Relaxed surfaces of Sr3Hf2O7 (Ccce)

Miller indices refer to the conventional cell with roughly a = 5.7 Å, b = 21.3 Å, c = 5.7 Å. A slab's termination, or an adsorbate's site, needn't be the most stable one. Unless it was free, the lattice is the bulk crystal's, which may come from another functional.

A (010) slab (4 Hf, 14 O and 6 Sr atoms), relaxed in r2SCAN+rVV10 with the first 4 atoms held:
24
Lattice="5.706 0 0 0 5.7061 0 0 0 23.7473" pbc="T T F"
O 0 1.427 11.874
Sr 2.853 1.427 11.874
Sr 0 4.28 11.874
O 2.853 4.28 11.874
O 0 1.427 7.721
O 2.853 4.28 7.721
Sr 2.853 1.427 7.876
Sr 0 4.28 7.876
O 3.943 0.336 9.802
Hf 0 1.427 9.766
O 1.763 2.517 9.802
O 4.616 3.189 9.802
Hf 2.853 4.28 9.766
O 1.09 5.37 9.802
O 1.763 0.336 13.945
O 3.943 2.517 13.945
O 1.09 3.189 13.945
O 4.616 5.37 13.945
Hf 0 1.427 13.981
Hf 2.853 4.28 13.981
Sr 2.853 1.427 15.871
Sr 0 4.28 15.871
O 0 1.427 16.026
O 2.853 4.28 16.026
